Relaxed crystal structures

BiInS2 (P21/c), no spin, relaxed in r2SCAN+rVV10:
{"group": "P2_1/c", "cell": {"a": 5.975, "b": 11.454, "c": 6.22, "beta": 96.51}, "sites": [["Bi", "4e", 0.1899, 0.0271, 0.2784], ["In", "4e", 0.4488, 0.6507, 0.5863], ["S", "4e", 0.1257, 0.1447, 0.9126], ["S", "4e", 0.3838, 0.6391, 0.169]]}
